Relaxed surfaces of Ti5Rh6Al (Immm)

Miller indices refer to the conventional cell with roughly a = 4.1 Å, b = 6.7 Å, c = 12.1 Å. A slab's termination, or an adsorbate's site, needn't be the most stable one. Unless it was free, the lattice is the bulk crystal's, which may come from another functional.

A (123) slab (5 Al, 30 Rh and 25 Ti atoms), relaxed in LDA:
60
Lattice="7.2411 0 0 0.7281 10.5292 0 0 0 23.6075" pbc="T T F"
Ti 2.808 8.484 7.323
Ti 4.657 1.487 7.368
Al 7.356 4.964 7.403
Ti 5.172 6.727 7.41
Ti 7.685 10.215 7.386
Ti 2.332 3.271 7.455
Rh 2.2 0.608 7.608
Rh 7.118 2.347 7.649
Rh 2.627 5.851 7.634
Rh 7.624 7.613 7.575
Rh 5.248 9.403 7.555
Rh 4.856 4.081 7.662
Rh 3.989 7.684 9.482
Rh 5.824 0.596 9.586
Ti 1.022 1.446 9.598
Rh 3.511 2.329 9.613
Rh 6.227 5.917 9.567
Ti 1.45 6.705 9.588
Al 6.426 8.5 9.565
Rh 1.654 9.361 9.559
Ti 4.118 10.234 9.587
Ti 5.967 3.263 9.667
Rh 1.236 4.065 9.687
Ti 3.73 5.022 9.709
Rh 7.477 7.522 11.681
Rh 5.187 9.261 11.699
Rh 2.092 0.405 11.785
Al 4.556 1.281 11.804
Rh 7.02 2.157 11.823
Ti 4.92 6.546 11.804
Ti 2.771 8.175 11.755
Ti 7.622 10.062 11.75
Ti 2.218 3.03 11.857
Rh 4.653 3.831 11.908
Ti 7.069 4.917 11.853
Rh 2.363 5.57 11.927
Ti 6.11 8.07 13.899
Rh 1.363 9.027 13.92
Ti 3.873 9.829 13.941
Rh 5.6 0.233 13.994
Ti 0.849 1.117 14.01
Rh 3.288 1.967 14.021
Ti 5.721 2.858 14.021
Rh 0.944 3.731 14.048
Al 3.413 4.592 14.043
Ti 1.149 6.387 14.019
Rh 3.613 7.175 14.04
Rh 5.85 5.408 14.126
Rh 4.983 9.01 15.946
Rh 1.994 0.215 15.958
Rh 6.912 1.955 15.999
Rh 2.216 5.479 16.033
Rh 7.213 7.241 15.974
Rh 4.592 3.689 16.053
Ti 4.455 1.076 16.239
Ti 2.155 2.877 16.222
Ti 4.668 6.365 16.198
Al 2.484 8.128 16.205
Ti 7.508 9.821 16.152
Ti 7.031 4.608 16.284

A (121) slab (5 Al, 30 Rh and 25 Ti atoms), relaxed in LDA:
60
Lattice="7.2411 0 0 -1.8706 9.0858 0 0 0 26.6139" pbc="T T F"
Ti -0.97 6.297 7.527
Ti 3.481 1.87 7.568
Rh 4.851 4.074 7.706
Rh 0.226 8.609 7.735
Al 2.446 4.44 8.202
Ti 5.08 8.936 8.247
Rh 3.973 6.665 8.374
Rh 1.192 2.186 8.501
Ti 6.035 2.47 8.999
Ti 1.544 6.975 8.961
Rh 4.642 0.258 9.121
Rh 0.133 4.773 9.148
Ti 2.174 0.455 9.95
Rh -0.953 7.255 9.945
Rh 3.59 2.751 9.975
Ti 4.906 4.996 9.957
Rh 2.52 5.324 10.704
Al 3.854 7.581 10.716
Rh 7.015 0.718 10.777
Ti 1.152 3.028 10.904
Rh 1.45 7.857 11.447
Ti 4.574 1.07 11.617
Rh 5.927 3.269 11.603
Ti 0.148 5.553 11.713
Rh 4.863 5.86 12.342
Rh 2.11 1.224 12.489
Ti 3.385 3.675 12.537
Ti -1.03 8.053 12.473
Rh 3.75 8.377 13.139
Al 6.877 1.485 13.307
Ti 2.321 6.028 13.307
Rh 0.892 3.679 13.474
Rh 4.403 1.745 14.125
Ti 5.673 4.002 14.141
Ti 1.258 8.381 14.077
Rh -0.22 6.196 14.271
Ti 4.494 6.503 14.901
Ti 1.939 1.9 14.997
Rh -1.284 8.786 15.011
Rh 3.193 4.198 15.167
Ti 3.491 9.027 15.71
Rh 6.739 2.251 15.837
Al 0.789 4.475 15.898
Rh 2.123 6.732 15.909
Rh 2.923 0.219 16.639
Ti 4.339 2.514 16.664
Rh 5.595 4.801 16.669
Ti -0.263 7.059 16.657
Rh 1.871 2.712 17.492
Rh 4.51 7.283 17.465
Ti 0.478 0.5 17.615
Ti 3.098 5.081 17.652
Rh 5.322 0.784 18.113
Rh 0.67 5.391 18.24
Ti -0.437 3.12 18.366
Al 2.196 7.615 18.412
Rh 4.416 3.447 18.879
Rh -0.209 7.982 18.908
Ti 3.032 1.1 19.046
Ti 5.612 5.758 19.087

A (001) slab (2 Al, 12 Rh and 10 Ti atoms), relaxed in LDA with the first 8 atoms held:
24
Lattice="4.0998 0 0 0 6.6454 0 0 0 25.0187" pbc="T T F"
Al 2.05 0 11.57
Rh 0 1.516 11.57
Ti 2.05 3.323 11.57
Rh 0 5.129 11.57
Ti 0 3.323 13.448
Rh 2.05 1.575 13.611
Rh 2.05 5.071 13.611
Ti 0 0 13.681
Ti 2.05 0 7.316
Ti 2.05 3.323 7.488
Rh 0 1.661 7.612
Rh 0 4.984 7.612
Ti 0 0 9.496
Rh 2.05 1.562 9.519
Rh 2.05 5.084 9.519
Ti 0 3.323 9.611
Rh 0 1.644 15.634
Rh 0 5.001 15.634
Ti 2.05 3.323 15.661
Ti 2.05 0 15.779
Rh 2.05 1.669 17.555
Rh 2.05 4.977 17.555
Al 0 3.323 17.776
Ti 0 0 17.864

A (100) slab (6 Al, 36 Rh and 30 Ti atoms), relaxed in LDA:
72
Lattice="6.6454 0 0 0 12.197 0 0 0 24.9495" pbc="T T F"
Ti 0 0 7.211
Ti 0 4.133 7.196
Ti 0 8.064 7.196
Al 3.323 0 7.269
Ti 3.323 4.177 7.331
Ti 3.323 8.02 7.331
Rh 1.671 2.078 7.478
Rh 4.974 2.078 7.478
Rh 1.627 6.098 7.465
Rh 5.018 6.098 7.465
Rh 1.671 10.119 7.478
Rh 4.974 10.119 7.478
Ti 0 2.023 9.333
Ti 3.323 2.019 9.347
Ti 0 10.174 9.333
Ti 3.323 10.178 9.347
Rh 1.596 0 9.408
Rh 5.049 0 9.408
Rh 1.537 4.068 9.403
Rh 5.108 4.068 9.403
Al 0 6.098 9.396
Rh 1.537 8.129 9.403
Rh 5.108 8.129 9.403
Ti 3.323 6.098 9.45
Al 3.323 0 11.383
Rh 1.675 2.035 11.446
Rh 4.97 2.035 11.446
Ti 3.323 4.128 11.371
Ti 3.323 8.069 11.371
Rh 1.675 10.162 11.446
Rh 4.97 10.162 11.446
Ti 0 0 11.519
Ti 0 4.042 11.504
Rh 1.535 6.098 11.467
Rh 5.11 6.098 11.467
Ti 0 8.155 11.504
Ti 3.323 2.057 13.446
Ti 3.323 6.098 13.431
Ti 3.323 10.14 13.446
Rh 1.787 0 13.483
Rh 4.858 0 13.483
Rh 1.648 4.064 13.504
Rh 4.998 4.064 13.504
Rh 1.648 8.133 13.504
Rh 4.998 8.133 13.504
Ti 0 1.97 13.579
Al 0 6.098 13.567
Ti 0 10.227 13.579
Ti 0 0 15.499
Rh 1.785 2.03 15.546
Rh 4.86 2.03 15.546
Rh 1.727 6.098 15.542
Rh 4.919 6.098 15.542
Rh 1.785 10.167 15.546
Rh 4.86 10.167 15.546
Al 3.323 0 15.553
Ti 0 4.079 15.602
Ti 3.323 4.076 15.617
Ti 0 8.118 15.602
Ti 3.323 8.121 15.617
Rh 1.696 0 17.485
Rh 4.95 0 17.485
Rh 1.652 4.021 17.472
Rh 4.994 4.021 17.472
Rh 1.652 8.176 17.472
Rh 4.994 8.176 17.472
Ti 0 1.922 17.618
Ti 0 10.275 17.618
Al 0 6.098 17.68
Ti 3.323 6.098 17.739
Ti 3.323 1.965 17.753
Ti 3.323 10.232 17.753
